Relaxed surfaces of PtPdAg2S4 (Pbam)

Miller indices refer to the conventional cell with roughly a = 7.3 Å, b = 12.0 Å, c = 3.5 Å. A slab's termination, or an adsorbate's site, needn't be the most stable one. Unless it was free, the lattice is the bulk crystal's, which may come from another functional.

A (100) slab (8 Ag, 4 Pd, 4 Pt and 16 S atoms), relaxed in r2SCAN:
32
Lattice="3.5063 0 0 0 12.0707 0 0 0 28.0662" pbc="T T F"
S 0.221 11.637 7.028
Ag 0.838 9.334 7.523
S 1.525 4.489 8.151
Pd 1.98 11.669 8.613
Pt 3.28 5.889 8.805
S 1.509 7.485 8.954
Ag 1.689 2.337 9.249
S 0.209 11.29 10.093
Ag 1.65 9.001 10.907
S 3.339 5.397 11.098
S 1.902 1.704 11.634
Pt 0.158 0.21 12.252
Pd 1.592 6.416 12.261
S 1.899 10.729 12.739
Ag 1.755 3.622 13.121
S 3.351 7.265 13.583
S 0.162 1.229 14.441
Ag 1.758 9.657 14.903
S 1.614 4.693 15.285
Pd 1.921 0.381 15.763
Pt 3.355 6.246 15.772
S 1.611 7.739 16.391
S 0.174 11.432 16.927
Ag 1.863 2.966 17.117
S 3.303 5.254 17.931
Ag 1.824 8.373 18.776
S 2.004 1.449 19.071
Pt 0.233 11.924 19.219
Pd 1.533 5.634 19.411
S 1.988 10.524 19.873
Ag 2.675 3.298 20.502
S 3.292 5.601 20.996

A (110) slab (16 Ag, 8 Pd, 8 Pt and 32 S atoms), relaxed in r2SCAN with the first 26 atoms held:
64
Lattice="3.5063 0 0 0 28.2207 0 0 0 26.5215" pbc="T T F"
Ag 1.753 12.338 11.066
Ag 1.753 26.449 11.066
Pd 1.753 2.406 11.497
Pd 1.753 9.461 11.497
Pd 1.753 16.516 11.497
Pd 1.753 23.572 11.497
Ag 1.753 6.584 11.927
Ag 1.753 20.695 11.927
S 0 3.795 12.237
S 0 17.905 12.237
S 0 9.474 13.07
S 0 23.584 13.07
S 1.753 12.44 13.451
S 1.753 26.55 13.451
Ag 1.753 0.691 13.846
Ag 1.753 14.801 13.846
S 1.753 5.84 14.203
S 1.753 19.95 14.203
Pt 0 4.298 14.622
Pt 0 11.354 14.622
Pt 0 18.409 14.622
Pt 0 25.464 14.622
S 1.753 2.757 15.042
S 1.753 16.867 15.042
Ag 1.753 7.906 15.398
Ag 1.753 22.016 15.398
S 1.753 8.59 7.198
S 1.753 22.695 7.194
Ag 1.753 10.93 7.777
Ag 1.753 25.035 7.775
S 1.753 1.987 7.92
S 1.753 16.099 7.912
Pt 0 7.696 8.477
Pt 0 14.698 8.545
Pt 0 21.802 8.474
Pt 0 0.585 8.55
S 1.753 13.114 8.769
S 1.753 27.22 8.768
Ag 1.753 4.106 9.046
Ag 1.753 18.216 9.041
S 1.753 6.481 9.508
S 1.753 20.589 9.507
S 0 9.546 9.967
S 0 23.649 9.966
S 0 0.992 10.89
S 0 15.108 10.882
S 1.753 10.278 15.839
S 1.753 24.381 15.777
S 0 13.099 16.32
S 0 27.101 16.484
Ag 1.753 0.859 16.667
Ag 1.753 15.167 16.817
S 0 4.801 16.984
S 0 18.796 17.023
Pd 1.753 6.246 17.58
Pd 1.753 20.245 17.552
S 0 21.864 17.817
Pd 1.753 12.614 17.858
Pd 1.753 26.384 17.951
S 0 7.567 18.336
Ag 0 9.939 18.577
Ag 1.753 23.65 18.735
S 0 12.213 19.345
S 0 25.628 19.336

A (120) slab (24 Ag, 12 Pd, 12 Pt and 48 S atoms), relaxed in r2SCAN with the first 32 atoms held:
96
Lattice="7.0126 0 0 0 18.9553 0 0 0 27.756" pbc="T T F"
S 0 0.235 11.853
S 3.506 0.235 11.853
Ag 1.753 3.339 11.98
Ag 5.259 3.339 11.98
S 1.753 11.559 12.43
S 5.259 11.559 12.43
S 1.753 16.264 12.472
S 5.259 16.264 12.472
Ag 1.753 13.904 12.878
Ag 5.259 13.904 12.878
Pd 1.753 0.765 13.335
Pd 5.259 0.765 13.335
Pt 0 10.243 13.335
Pt 3.506 10.243 13.335
Ag 1.753 6.581 13.792
Ag 5.259 6.581 13.792
S 1.753 4.222 14.198
S 5.259 4.222 14.198
S 1.753 8.926 14.239
S 5.259 8.926 14.239
Ag 1.753 17.146 14.69
Ag 5.259 17.146 14.69
S 0 1.296 14.816
S 3.506 1.296 14.816
S 0 11.505 15.421
S 3.506 11.505 15.421
Pt 0 3.582 15.662
Pt 3.506 3.582 15.662
Pd 1.753 13.06 15.662
Pd 5.259 13.06 15.662
S 0 14.615 15.903
S 3.506 14.615 15.903
S 3.591 13.857 7.404
S 0.083 13.637 7.466
S 2.469 10.515 7.714
S 4.585 10.512 7.717
Ag 4.427 16.125 7.705
S 1.757 5.884 7.763
S 5.259 5.882 7.762
Ag 0.528 16.035 7.8
Ag 2.006 8.215 8.163
Ag 5.029 8.211 8.166
Pt 0.003 4.81 8.85
Pt 3.507 4.786 8.844
Pd 1.856 13.987 9
Pd 5.354 13.952 9.016
S 1.725 17.522 9.482
S 5.257 17.566 9.512
Ag 1.701 0.996 9.59
Ag 5.277 1.028 9.614
S 1.748 3.389 9.573
S 5.268 3.404 9.576
Ag 1.929 11.237 9.977
Ag 5.109 11.222 9.983
S 0.076 14.44 10.498
S 3.576 14.49 10.469
S 0.003 5.994 10.898
S 3.507 5.974 10.912
Pd 1.756 7.526 11.001
Pd 5.26 7.525 11.001
Pt 0.007 16.879 11.032
Pt 3.512 16.885 11.021
S 0.001 9.081 11.221
S 3.508 9.059 11.257
S 0.007 5.906 16.307
S 3.52 5.902 16.311
Ag 5.243 9.316 16.626
Ag 1.83 9.375 16.777
S 1.753 17.194 17.059
S 5.253 17.204 17.069
S 1.747 3.045 17.172
S 5.265 3.05 17.173
Ag 1.812 0.609 17.416
Ag 5.198 0.617 17.418
Pd 1.767 6.558 17.696
Pd 5.272 6.575 17.7
Pt 0.001 15.89 17.988
Pt 3.499 15.876 17.974
Ag 1.54 12.214 18.326
Ag 5.317 12.464 18.427
S 5.279 10.143 18.881
S 1.744 14.612 18.983
S 3.509 7.224 19.069
S 0.028 7.252 19.06
S 5.259 14.721 19.069
Pt 0.417 9.491 19.256
Pt 3.153 9.461 19.303
Ag 1.444 2.515 19.557
Ag 5.551 2.515 19.56
S 0.004 17.19 20.005
S 3.495 17.186 19.972
Pd 1.752 18.676 20.218
Pd 5.253 18.669 20.22
S 1.788 10.863 20.375
S 3.506 1.278 20.721
S 7.005 1.153 21.06

A (010) slab (4 Ag, 2 Pd, 2 Pt and 8 S atoms), relaxed in r2SCAN:
16
Lattice="3.5063 0 0 0 7.3076 0 0 0 25.8033" pbc="T T F"
Ag 0.002 6.052 8.042
S 1.755 4.012 8.249
S 0.001 1.315 9.156
Pt 0.002 3.636 9.881
Pd 1.754 0.013 10.037
S 0.002 5.924 10.822
S 1.755 3.209 11.423
Ag 1.758 1.183 12.699
Ag 1.747 4.836 13.2
S 1.75 6.863 14.475
S 3.503 2.271 15.077
Pd 1.75 3.667 15.862
Pt 3.503 7.29 16.018
S 3.503 4.969 16.743
S 1.749 0.358 17.65
Ag 3.503 2.398 17.857
